Relaxed structures from a DFT study of the reaction Sn (adatom) + Ge (top layer) → Sn (top layer) + Ge (adatom) (incorporation of an adatom) on clean Ge(001)-2×1

They can include metastable forms and reference structures, such as a clean host or a free molecule. Learned potentials proposed many of the starting structures, and made any amorphous part.

A slab (Ge112H32Sn), relaxed in r2SCAN+rVV10 with the first 64 atoms held:
145
Lattice="16.001 0 0 0 16.001 0 0 0 25" pbc="T T F"
H 2 0.829 6
H 6 0.829 6
H 10.001 0.829 6
H 14.001 0.829 6
H 2 3.171 6
H 6 3.171 6
H 10.001 3.171 6
H 14.001 3.171 6
H 2 4.829 6
H 6 4.829 6
H 10.001 4.829 6
H 14.001 4.829 6
H 2 7.171 6
H 6 7.171 6
H 10.001 7.171 6
H 14.001 7.171 6
H 2 8.83 6
H 6 8.83 6
H 10.001 8.83 6
H 14.001 8.83 6
H 2 11.172 6
H 6 11.172 6
H 10.001 11.172 6
H 14.001 11.172 6
H 2 12.83 6
H 6 12.83 6
H 10.001 12.83 6
H 14.001 12.83 6
H 2 15.172 6
H 6 15.172 6
H 10.001 15.172 6
H 14.001 15.172 6
Ge 2 2 7
Ge 6 2 7
Ge 10.001 2 7
Ge 14.001 2 7
Ge 2 6 7
Ge 6 6 7
Ge 10.001 6 7
Ge 14.001 6 7
Ge 2 10.001 7
Ge 6 10.001 7
Ge 10.001 10.001 7
Ge 14.001 10.001 7
Ge 2 14.001 7
Ge 6 14.001 7
Ge 10.001 14.001 7
Ge 14.001 14.001 7
Ge 0 2 8.414
Ge 4 2 8.414
Ge 8.001 2 8.414
Ge 12.001 2 8.414
Ge 0 6 8.414
Ge 4 6 8.414
Ge 8.001 6 8.414
Ge 12.001 6 8.414
Ge 0 10.001 8.414
Ge 4 10.001 8.414
Ge 8.001 10.001 8.414
Ge 12.001 10.001 8.414
Ge 0 14.001 8.414
Ge 4 14.001 8.414
Ge 8.001 14.001 8.414
Ge 12.001 14.001 8.414
Ge 4.017 0 9.825
Ge 15.939 0 9.825
Ge 4.066 4 9.824
Ge 7.998 4.001 9.836
Ge 12.055 4.001 9.834
Ge 15.978 4.005 9.835
Ge 4.014 7.998 9.821
Ge 7.934 7.998 9.822
Ge 12.013 7.999 9.822
Ge 15.947 7.993 9.812
Ge 0.001 12.009 9.81
Ge 4.062 12.002 9.821
Ge 7.975 12.007 9.818
Ge 12.056 12.001 9.818
Ge 7.945 15.996 9.833
Ge 12.014 15.997 9.828
Ge 1.971 0.003 11.144
Ge 2.032 4.003 11.144
Ge 1.969 7.997 11.139
Ge 9.965 7.955 11.143
Ge 2.034 12.001 11.146
Ge 10.018 12 11.135
Ge 10.036 4.017 11.182
Ge 9.978 15.99 11.166
Ge 5.974 0.003 11.334
Ge 13.97 0.012 11.334
Ge 6.033 4.002 11.332
Ge 14.017 4.023 11.349
Ge 5.965 7.989 11.325
Ge 13.986 7.973 11.302
Ge 6.024 11.999 11.328
Ge 14.042 12.023 11.288
Ge 2.003 2.003 12.532
Ge 10.002 1.991 12.547
Ge 2.001 6.003 12.538
Ge 1.985 9.996 12.526
Ge 9.906 9.984 12.475
Ge 2.008 14.003 12.534
Ge 10.04 6.007 12.599
Ge 10.028 13.971 12.562
Ge 14.037 10.008 12.684
Ge 6.009 2.002 12.798
Ge 14.003 2.012 12.798
Ge 6.018 5.997 12.799
Ge 13.967 6.019 12.835
Ge 5.977 9.994 12.776
Ge 5.998 14.001 12.791
Ge 14.029 14.001 12.781
Ge 11.899 10.015 13.876
Ge 0.093 1.881 14.127
Ge 8.097 1.882 14.142
Ge 3.917 2.132 14.127
Ge 11.92 2.172 14.14
Ge 3.92 5.871 14.127
Ge 0.08 6.139 14.125
Ge 8.055 9.804 14.12
Ge 0.059 9.875 14.114
Ge 3.894 10.122 14.117
Ge 3.914 13.869 14.136
Ge 0.099 14.136 14.129
Ge 8.091 14.14 14.135
Ge 11.889 6.005 14.221
Ge 8.096 6.151 14.154
Ge 11.962 13.928 14.154
Ge 3.017 0.003 14.915
Ge 0.989 4.013 14.915
Ge 9.002 4.02 14.914
Ge 3.001 7.995 14.919
Ge 0.969 11.996 14.912
Ge 8.879 11.962 14.886
Ge 11.018 0.05 14.953
Ge 11.148 8.091 15.402
Ge 11.305 11.912 15.483
Ge 0.625 0.009 15.742
Ge 3.378 4.003 15.74
Ge 11.374 4.043 15.744
Ge 0.595 8.012 15.737
Ge 3.364 11.988 15.738
Ge 8.62 0.007 15.754
Ge 8.603 8.014 15.793
Sn 12.829 9.844 16.54

A slab (Ge112H32Sn), relaxed in r2SCAN+rVV10 with the first 64 atoms held:
145
Lattice="16.001 0 0 0 16.001 0 0 0 25" pbc="T T F"
H 2 0.829 6
H 6 0.829 6
H 10.001 0.829 6
H 14.001 0.829 6
H 2 3.171 6
H 6 3.171 6
H 10.001 3.171 6
H 14.001 3.171 6
H 2 4.829 6
H 6 4.829 6
H 10.001 4.829 6
H 14.001 4.829 6
H 2 7.171 6
H 6 7.171 6
H 10.001 7.171 6
H 14.001 7.171 6
H 2 8.83 6
H 6 8.83 6
H 10.001 8.83 6
H 14.001 8.83 6
H 2 11.172 6
H 6 11.172 6
H 10.001 11.172 6
H 14.001 11.172 6
H 2 12.83 6
H 6 12.83 6
H 10.001 12.83 6
H 14.001 12.83 6
H 2 15.172 6
H 6 15.172 6
H 10.001 15.172 6
H 14.001 15.172 6
Ge 2 2 7
Ge 6 2 7
Ge 10.001 2 7
Ge 14.001 2 7
Ge 2 6 7
Ge 6 6 7
Ge 10.001 6 7
Ge 14.001 6 7
Ge 2 10.001 7
Ge 6 10.001 7
Ge 10.001 10.001 7
Ge 14.001 10.001 7
Ge 2 14.001 7
Ge 6 14.001 7
Ge 10.001 14.001 7
Ge 14.001 14.001 7
Ge 0 2 8.414
Ge 4 2 8.414
Ge 8.001 2 8.414
Ge 12.001 2 8.414
Ge 0 6 8.414
Ge 4 6 8.414
Ge 8.001 6 8.414
Ge 12.001 6 8.414
Ge 0 10.001 8.414
Ge 4 10.001 8.414
Ge 8.001 10.001 8.414
Ge 12.001 10.001 8.414
Ge 0 14.001 8.414
Ge 4 14.001 8.414
Ge 8.001 14.001 8.414
Ge 12.001 14.001 8.414
Ge 4.063 0 9.825
Ge 15.984 0.001 9.825
Ge 4.023 4.004 9.835
Ge 7.946 4.002 9.834
Ge 12.002 4.001 9.837
Ge 15.935 4.001 9.825
Ge 4.054 7.993 9.811
Ge 7.988 8 9.822
Ge 12.067 7.997 9.822
Ge 15.987 7.999 9.821
Ge 3.999 12.008 9.81
Ge 7.945 12.002 9.817
Ge 12.027 12.006 9.817
Ge 15.94 12.002 9.821
Ge 7.987 15.997 9.828
Ge 12.055 15.995 9.833
Ge 2.029 0.004 11.144
Ge 1.968 4.003 11.144
Ge 2.031 7.997 11.139
Ge 10.036 7.954 11.142
Ge 1.966 12 11.146
Ge 9.984 11.996 11.133
Ge 9.964 4.014 11.184
Ge 10.023 15.988 11.167
Ge 6.031 0.013 11.334
Ge 14.028 0.004 11.334
Ge 5.985 4.024 11.349
Ge 13.968 4.004 11.331
Ge 6.015 7.974 11.302
Ge 14.037 7.99 11.325
Ge 5.959 12.024 11.288
Ge 13.978 12.001 11.328
Ge 1.997 2.003 12.535
Ge 1.999 6.003 12.536
Ge 2.016 9.996 12.528
Ge 10.093 9.982 12.475
Ge 1.992 14.003 12.53
Ge 9.999 1.988 12.551
Ge 9.96 6.006 12.598
Ge 9.974 13.966 12.559
Ge 5.964 10.008 12.683
Ge 5.998 2.013 12.797
Ge 13.992 2.004 12.795
Ge 6.034 6.02 12.837
Ge 13.983 5.998 12.799
Ge 14.023 9.995 12.774
Ge 5.973 14.003 12.782
Ge 14.004 14.002 12.792
Ge 8.102 10.015 13.877
Ge 3.909 1.883 14.129
Ge 11.907 1.885 14.144
Ge 0.081 2.131 14.128
Ge 8.078 2.172 14.144
Ge 0.081 5.871 14.127
Ge 3.919 6.141 14.125
Ge 11.945 9.808 14.119
Ge 3.943 9.877 14.115
Ge 0.105 10.121 14.117
Ge 0.088 13.868 14.134
Ge 8.042 13.928 14.15
Ge 3.9 14.139 14.128
Ge 11.91 14.144 14.135
Ge 8.113 6.007 14.222
Ge 11.905 6.153 14.153
Ge 0.983 0.003 14.915
Ge 3.012 4.016 14.916
Ge 11 4.023 14.913
Ge 0.998 7.994 14.919
Ge 3.031 11.999 14.909
Ge 11.12 11.966 14.884
Ge 8.982 0.052 14.953
Ge 8.853 8.091 15.404
Ge 8.695 11.913 15.483
Ge 3.374 0.01 15.743
Ge 0.622 4.003 15.74
Ge 8.628 4.045 15.743
Ge 3.405 8.013 15.737
Ge 0.637 11.988 15.737
Ge 11.381 0.009 15.754
Ge 11.399 8.018 15.792
Sn 7.17 9.845 16.538

A slab (Ge112H32Sn), relaxed in r2SCAN+rVV10 with the first 64 atoms held:
145
Lattice="16.001 0 0 0 16.001 0 0 0 25" pbc="T T F"
H 2 0.829 6
H 6 0.829 6
H 10.001 0.829 6
H 14.001 0.829 6
H 2 3.171 6
H 6 3.171 6
H 10.001 3.171 6
H 14.001 3.171 6
H 2 4.829 6
H 6 4.829 6
H 10.001 4.829 6
H 14.001 4.829 6
H 2 7.171 6
H 6 7.171 6
H 10.001 7.171 6
H 14.001 7.171 6
H 2 8.83 6
H 6 8.83 6
H 10.001 8.83 6
H 14.001 8.83 6
H 2 11.172 6
H 6 11.172 6
H 10.001 11.172 6
H 14.001 11.172 6
H 2 12.83 6
H 6 12.83 6
H 10.001 12.83 6
H 14.001 12.83 6
H 2 15.172 6
H 6 15.172 6
H 10.001 15.172 6
H 14.001 15.172 6
Ge 2 2 7
Ge 6 2 7
Ge 10.001 2 7
Ge 14.001 2 7
Ge 2 6 7
Ge 6 6 7
Ge 10.001 6 7
Ge 14.001 6 7
Ge 2 10.001 7
Ge 6 10.001 7
Ge 10.001 10.001 7
Ge 14.001 10.001 7
Ge 2 14.001 7
Ge 6 14.001 7
Ge 10.001 14.001 7
Ge 14.001 14.001 7
Ge 0 2 8.414
Ge 4 2 8.414
Ge 8.001 2 8.414
Ge 12.001 2 8.414
Ge 0 6 8.414
Ge 4 6 8.414
Ge 8.001 6 8.414
Ge 12.001 6 8.414
Ge 0 10.001 8.414
Ge 4 10.001 8.414
Ge 8.001 10.001 8.414
Ge 12.001 10.001 8.414
Ge 0 14.001 8.414
Ge 4 14.001 8.414
Ge 8.001 14.001 8.414
Ge 12.001 14.001 8.414
Ge 4.027 0.003 9.833
Ge 7.95 0.003 9.836
Ge 12.01 0.002 9.834
Ge 4.05 3.994 9.811
Ge 7.979 3.995 9.816
Ge 12.055 4.001 9.825
Ge 15.988 3.997 9.815
Ge 4.005 8.005 9.818
Ge 7.949 8.002 9.826
Ge 12.021 8.002 9.823
Ge 15.936 8.006 9.819
Ge 4.06 12.002 9.822
Ge 7.989 12.001 9.825
Ge 12.063 11.999 9.828
Ge 15.976 11.996 9.834
Ge 15.945 15.998 9.818
Ge 2.028 3.998 11.14
Ge 10.013 3.995 11.14
Ge 1.963 8 11.144
Ge 2.029 12 11.144
Ge 10.031 11.994 11.149
Ge 1.974 15.999 11.142
Ge 9.973 0.01 11.183
Ge 9.983 8.009 11.151
Ge 6.013 3.975 11.299
Ge 14.036 3.988 11.309
Ge 5.966 8.011 11.307
Ge 13.977 8.006 11.327
Ge 6.031 12.014 11.324
Ge 13.98 15.984 11.32
Ge 5.989 0.017 11.35
Ge 14.017 11.978 11.355
Ge 2.012 1.999 12.53
Ge 1.99 5.997 12.529
Ge 10.029 5.995 12.507
Ge 1.992 10 12.535
Ge 10.036 9.991 12.545
Ge 2.006 14 12.534
Ge 10.007 2.032 12.573
Ge 10.016 13.99 12.553
Ge 5.942 5.984 12.709
Ge 14.015 5.989 12.747
Ge 6.031 2.021 12.826
Ge 14.026 1.983 12.765
Ge 5.981 10.009 12.776
Ge 13.962 9.978 12.842
Ge 6.009 14.008 12.798
Ge 14.004 13.991 12.795
Ge 11.934 5.905 14.046
Ge 8.023 6.132 13.981
Ge 0.097 1.862 14.119
Ge 3.922 2.14 14.13
Ge 11.962 2.104 14.118
Ge 3.906 5.87 14.114
Ge 0.075 6.122 14.116
Ge 0.079 9.861 14.136
Ge 8.094 10.002 14.08
Ge 3.908 10.136 14.131
Ge 3.918 13.877 14.129
Ge 0.093 14.123 14.127
Ge 8.095 14.176 14.143
Ge 8.13 1.987 14.194
Ge 11.847 10.065 14.2
Ge 11.929 13.849 14.151
Ge 3.021 0.008 14.913
Ge 0.978 3.997 14.907
Ge 3.013 8.001 14.904
Ge 0.987 11.992 14.916
Ge 11.033 15.993 14.91
Ge 9.003 4.156 15.044
Ge 9.03 12.075 14.967
Ge 11.343 7.909 15.36
Ge 8.503 8.005 15.467
Ge 8.658 0.05 15.74
Ge 3.372 4.008 15.739
Ge 11.496 4.046 15.672
Ge 0.624 7.985 15.738
Ge 3.379 12.007 15.744
Ge 0.63 15.997 15.738
Ge 11.408 11.986 15.785
Sn 9.971 6.403 17.072

A slab (Ge112H32Sn), relaxed in r2SCAN+rVV10 with the first 64 atoms held:
145
Lattice="16.001 0 0 0 16.001 0 0 0 25" pbc="T T F"
H 2 0.829 6
H 6 0.829 6
H 10.001 0.829 6
H 14.001 0.829 6
H 2 3.171 6
H 6 3.171 6
H 10.001 3.171 6
H 14.001 3.171 6
H 2 4.829 6
H 6 4.829 6
H 10.001 4.829 6
H 14.001 4.829 6
H 2 7.171 6
H 6 7.171 6
H 10.001 7.171 6
H 14.001 7.171 6
H 2 8.83 6
H 6 8.83 6
H 10.001 8.83 6
H 14.001 8.83 6
H 2 11.172 6
H 6 11.172 6
H 10.001 11.172 6
H 14.001 11.172 6
H 2 12.83 6
H 6 12.83 6
H 10.001 12.83 6
H 14.001 12.83 6
H 2 15.172 6
H 6 15.172 6
H 10.001 15.172 6
H 14.001 15.172 6
Ge 2 2 7
Ge 6 2 7
Ge 10.001 2 7
Ge 14.001 2 7
Ge 2 6 7
Ge 6 6 7
Ge 10.001 6 7
Ge 14.001 6 7
Ge 2 10.001 7
Ge 6 10.001 7
Ge 10.001 10.001 7
Ge 14.001 10.001 7
Ge 2 14.001 7
Ge 6 14.001 7
Ge 10.001 14.001 7
Ge 14.001 14.001 7
Ge 0 2 8.414
Ge 4 2 8.414
Ge 8.001 2 8.414
Ge 12.001 2 8.414
Ge 0 6 8.414
Ge 4 6 8.414
Ge 8.001 6 8.414
Ge 12.001 6 8.414
Ge 0 10.001 8.414
Ge 4 10.001 8.414
Ge 8.001 10.001 8.414
Ge 12.001 10.001 8.414
Ge 0 14.001 8.414
Ge 4 14.001 8.414
Ge 8.001 14.001 8.414
Ge 12.001 14.001 8.414
Ge 7.992 0.003 9.834
Ge 12.052 0.003 9.837
Ge 15.972 0.004 9.834
Ge 4.011 3.996 9.815
Ge 7.946 4.002 9.825
Ge 12.023 3.995 9.817
Ge 15.951 3.994 9.811
Ge 4.064 8.006 9.817
Ge 7.98 8.002 9.821
Ge 12.052 8.001 9.826
Ge 15.997 8.006 9.819
Ge 4.025 11.996 9.834
Ge 7.938 12 9.827
Ge 12.013 12 9.825
Ge 15.942 12.002 9.823
Ge 4.055 15.998 9.818
Ge 2.025 0 11.143
Ge 1.971 3.998 11.141
Ge 9.989 3.99 11.14
Ge 2.038 8.004 11.143
Ge 10.017 8.008 11.149
Ge 1.972 12.001 11.145
Ge 10.03 0.011 11.185
Ge 9.97 11.992 11.15
Ge 5.963 3.986 11.306
Ge 13.989 3.976 11.301
Ge 6.024 8.005 11.323
Ge 14.035 8.012 11.308
Ge 13.972 12.016 11.326
Ge 6.02 15.984 11.317
Ge 14.01 0.018 11.355
Ge 5.985 11.978 11.353
Ge 1.988 1.999 12.534
Ge 2.013 5.999 12.526
Ge 9.968 5.992 12.502
Ge 2.012 10.002 12.539
Ge 9.964 9.988 12.545
Ge 1.996 14.002 12.532
Ge 9.995 2.031 12.578
Ge 9.986 13.989 12.554
Ge 5.985 5.988 12.739
Ge 14.061 5.986 12.711
Ge 5.975 1.981 12.76
Ge 13.965 2.024 12.833
Ge 6.04 9.976 12.837
Ge 14.025 10.01 12.776
Ge 5.997 13.991 12.792
Ge 13.994 14.01 12.804
Ge 8.059 5.886 14.038
Ge 11.973 6.135 13.97
Ge 3.907 1.863 14.12
Ge 0.077 2.14 14.133
Ge 8.035 2.1 14.115
Ge 0.1 5.871 14.113
Ge 3.929 6.123 14.114
Ge 3.928 9.861 14.138
Ge 11.909 10.018 14.075
Ge 0.097 10.135 14.136
Ge 8.072 13.846 14.149
Ge 0.087 13.877 14.13
Ge 3.909 14.125 14.124
Ge 11.906 14.186 14.148
Ge 11.864 2.004 14.205
Ge 8.152 10.049 14.198
Ge 0.983 0.009 14.914
Ge 3.022 3.997 14.904
Ge 0.998 7.999 14.905
Ge 3.022 11.992 14.917
Ge 8.964 15.991 14.91
Ge 10.963 12.087 14.969
Ge 10.996 4.177 15.083
Ge 8.668 7.886 15.348
Ge 11.467 8.016 15.433
Ge 11.338 0.06 15.744
Ge 0.632 4.009 15.739
Ge 8.488 4.038 15.672
Ge 3.387 7.984 15.741
Ge 0.631 12.007 15.746
Ge 3.375 15.998 15.737
Ge 8.582 11.978 15.78
Sn 10.077 6.385 17.065

A slab (Ge112H32Sn), relaxed in r2SCAN+rVV10 with the first 64 atoms held:
145
Lattice="16.001 0 0 0 16.001 0 0 0 25" pbc="T T F"
H 2 0.829 6
H 6 0.829 6
H 10.001 0.829 6
H 14.001 0.829 6
H 2 3.171 6
H 6 3.171 6
H 10.001 3.171 6
H 14.001 3.171 6
H 2 4.829 6
H 6 4.829 6
H 10.001 4.829 6
H 14.001 4.829 6
H 2 7.171 6
H 6 7.171 6
H 10.001 7.171 6
H 14.001 7.171 6
H 2 8.83 6
H 6 8.83 6
H 10.001 8.83 6
H 14.001 8.83 6
H 2 11.172 6
H 6 11.172 6
H 10.001 11.172 6
H 14.001 11.172 6
H 2 12.83 6
H 6 12.83 6
H 10.001 12.83 6
H 14.001 12.83 6
H 2 15.172 6
H 6 15.172 6
H 10.001 15.172 6
H 14.001 15.172 6
Ge 2 2 7
Ge 6 2 7
Ge 10.001 2 7
Ge 14.001 2 7
Ge 2 6 7
Ge 6 6 7
Ge 10.001 6 7
Ge 14.001 6 7
Ge 2 10.001 7
Ge 6 10.001 7
Ge 10.001 10.001 7
Ge 14.001 10.001 7
Ge 2 14.001 7
Ge 6 14.001 7
Ge 10.001 14.001 7
Ge 14.001 14.001 7
Ge 0 2 8.414
Ge 4 2 8.414
Ge 8.001 2 8.414
Ge 12.001 2 8.414
Ge 0 6 8.414
Ge 4 6 8.414
Ge 8.001 6 8.414
Ge 12.001 6 8.414
Ge 0 10.001 8.414
Ge 4 10.001 8.414
Ge 8.001 10.001 8.414
Ge 12.001 10.001 8.414
Ge 0 14.001 8.414
Ge 4 14.001 8.414
Ge 8.001 14.001 8.414
Ge 12.001 14.001 8.414
Ge 4.051 0.001 9.826
Ge 7.989 0 9.825
Ge 12.06 0.002 9.82
Ge 15.999 -0.001 9.829
Ge 4.011 4 9.825
Ge 7.935 4 9.825
Ge 12.016 4 9.827
Ge 15.939 4.001 9.825
Ge 4.051 8 9.826
Ge 7.988 8.001 9.825
Ge 12.059 7.998 9.82
Ge 15.998 8.002 9.829
Ge 4.019 12 9.817
Ge 7.936 12.001 9.824
Ge 12.016 12 9.822
Ge 15.935 12.001 9.82
Ge 1.968 4 11.15
Ge 9.968 3.998 11.143
Ge 10.032 8.001 11.15
Ge 1.973 12 11.127
Ge 9.97 11.999 11.139
Ge 2.034 8.023 11.177
Ge 2.035 15.98 11.178
Ge 10.033 15.998 11.15
Ge 6.023 0.014 11.318
Ge 14.031 0.012 11.312
Ge 5.967 4 11.332
Ge 13.974 4 11.335
Ge 6.022 7.986 11.319
Ge 14.029 7.989 11.312
Ge 5.967 12.001 11.331
Ge 13.97 12.001 11.328
Ge 2.002 2 12.542
Ge 10.002 1.999 12.538
Ge 2.002 6.001 12.539
Ge 10.002 5.998 12.534
Ge 10.004 10.007 12.538
Ge 10.003 13.99 12.536
Ge 2.007 10.043 12.553
Ge 2.007 13.958 12.551
Ge 5.996 2.002 12.793
Ge 14.008 1.999 12.792
Ge 5.996 5.998 12.795
Ge 14.008 6.003 12.794
Ge 5.981 9.984 12.776
Ge 13.999 9.981 12.762
Ge 5.981 14.018 12.777
Ge 14 14.022 12.764
Ge 3.913 1.869 14.137
Ge 11.918 1.875 14.129
Ge 0.093 2.129 14.141
Ge 8.085 2.134 14.129
Ge 0.095 5.871 14.139
Ge 8.087 5.869 14.127
Ge 3.911 6.136 14.136
Ge 11.917 6.13 14.127
Ge 3.882 9.939 14.147
Ge 11.93 9.872 14.122
Ge 0.072 10.117 14.103
Ge 8.072 10.122 14.115
Ge 0.074 13.884 14.102
Ge 8.075 13.883 14.114
Ge 3.881 14.067 14.146
Ge 11.929 14.134 14.121
Ge 8.989 0.006 14.909
Ge 3.014 4.002 14.929
Ge 11.015 4.003 14.915
Ge 1.006 8.003 14.913
Ge 8.987 7.998 14.909
Ge 11.055 12.004 14.911
Ge 1.005 15.999 14.914
Ge 2.795 12.001 15.553
Ge 11.377 0.001 15.735
Ge 8.625 4.002 15.743
Ge 3.387 8.026 15.73
Ge 11.378 8.005 15.734
Ge 8.622 12.003 15.725
Ge 3.387 15.979 15.73
Ge 0.621 4.001 15.753
Ge 0.295 12 15.758
Sn 5.294 12.007 15.795

A slab (Ge112H32Sn), relaxed in r2SCAN+rVV10 with the first 64 atoms held:
145
Lattice="16.001 0 0 0 16.001 0 0 0 25" pbc="T T F"
H 2 0.829 6
H 6 0.829 6
H 10.001 0.829 6
H 14.001 0.829 6
H 2 3.171 6
H 6 3.171 6
H 10.001 3.171 6
H 14.001 3.171 6
H 2 4.829 6
H 6 4.829 6
H 10.001 4.829 6
H 14.001 4.829 6
H 2 7.171 6
H 6 7.171 6
H 10.001 7.171 6
H 14.001 7.171 6
H 2 8.83 6
H 6 8.83 6
H 10.001 8.83 6
H 14.001 8.83 6
H 2 11.172 6
H 6 11.172 6
H 10.001 11.172 6
H 14.001 11.172 6
H 2 12.83 6
H 6 12.83 6
H 10.001 12.83 6
H 14.001 12.83 6
H 2 15.172 6
H 6 15.172 6
H 10.001 15.172 6
H 14.001 15.172 6
Ge 2 2 7
Ge 6 2 7
Ge 10.001 2 7
Ge 14.001 2 7
Ge 2 6 7
Ge 6 6 7
Ge 10.001 6 7
Ge 14.001 6 7
Ge 2 10.001 7
Ge 6 10.001 7
Ge 10.001 10.001 7
Ge 14.001 10.001 7
Ge 2 14.001 7
Ge 6 14.001 7
Ge 10.001 14.001 7
Ge 14.001 14.001 7
Ge 0 2 8.414
Ge 4 2 8.414
Ge 8.001 2 8.414
Ge 12.001 2 8.414
Ge 0 6 8.414
Ge 4 6 8.414
Ge 8.001 6 8.414
Ge 12.001 6 8.414
Ge 0 10.001 8.414
Ge 4 10.001 8.414
Ge 8.001 10.001 8.414
Ge 12.001 10.001 8.414
Ge 0 14.001 8.414
Ge 4 14.001 8.414
Ge 8.001 14.001 8.414
Ge 12.001 14.001 8.414
Ge 4.066 0 9.825
Ge 7.99 0 9.825
Ge 12.062 0 9.825
Ge 15.985 0 9.827
Ge 4.011 4 9.825
Ge 7.95 4 9.826
Ge 12.003 4.001 9.829
Ge 15.941 3.998 9.82
Ge 4.065 8 9.824
Ge 7.982 8.001 9.817
Ge 12.066 8 9.82
Ge 15.985 8.001 9.822
Ge 4.013 12 9.825
Ge 7.95 12.002 9.826
Ge 12.004 11.999 9.828
Ge 15.943 12.003 9.82
Ge 2.033 0 11.144
Ge 2.031 8.002 11.139
Ge 10.027 8 11.127
Ge 10.032 0 11.15
Ge 1.968 4.003 11.15
Ge 9.966 4.02 11.178
Ge 1.969 11.998 11.15
Ge 9.968 11.978 11.177
Ge 6.034 0 11.332
Ge 14.027 0 11.335
Ge 5.978 3.987 11.318
Ge 13.971 3.989 11.312
Ge 6.033 8.001 11.331
Ge 14.031 8 11.328
Ge 5.978 12.016 11.318
Ge 13.973 12.012 11.312
Ge 1.999 1.999 12.536
Ge 9.999 2 12.543
Ge 1.997 6.01 12.537
Ge 1.998 9.992 12.539
Ge 2 14.002 12.534
Ge 9.999 13.998 12.539
Ge 9.993 6.042 12.551
Ge 9.994 9.958 12.552
Ge 6.004 1.999 12.794
Ge 13.994 2.002 12.792
Ge 6.019 5.984 12.777
Ge 14.001 5.98 12.764
Ge 6.02 10.019 12.776
Ge 14.003 10.021 12.763
Ge 6.005 14.004 12.795
Ge 13.994 13.999 12.794
Ge 3.915 1.87 14.128
Ge 11.909 1.873 14.141
Ge 0.083 2.127 14.128
Ge 8.088 2.135 14.139
Ge 0.071 5.868 14.122
Ge 8.12 5.936 14.147
Ge 3.927 6.121 14.115
Ge 11.927 6.118 14.102
Ge 3.929 9.883 14.115
Ge 11.928 9.885 14.103
Ge 0.071 10.131 14.122
Ge 8.119 10.066 14.146
Ge 0.085 13.871 14.126
Ge 8.091 13.867 14.136
Ge 3.914 14.135 14.128
Ge 11.906 14.131 14.139
Ge 0.984 -0.002 14.915
Ge 8.988 0.002 14.928
Ge 3.013 3.998 14.912
Ge 10.995 4.003 14.914
Ge 0.946 7.998 14.911
Ge 3.013 12.006 14.912
Ge 10.996 12 14.914
Ge 9.204 8.004 15.553
Ge 3.375 0.002 15.743
Ge 0.622 4.001 15.736
Ge 8.615 4.023 15.729
Ge 3.38 8.002 15.725
Ge 0.622 11.998 15.735
Ge 8.614 11.978 15.73
Ge 11.383 0.001 15.753
Sn 6.703 7.999 15.794
Ge 11.703 8.002 15.758
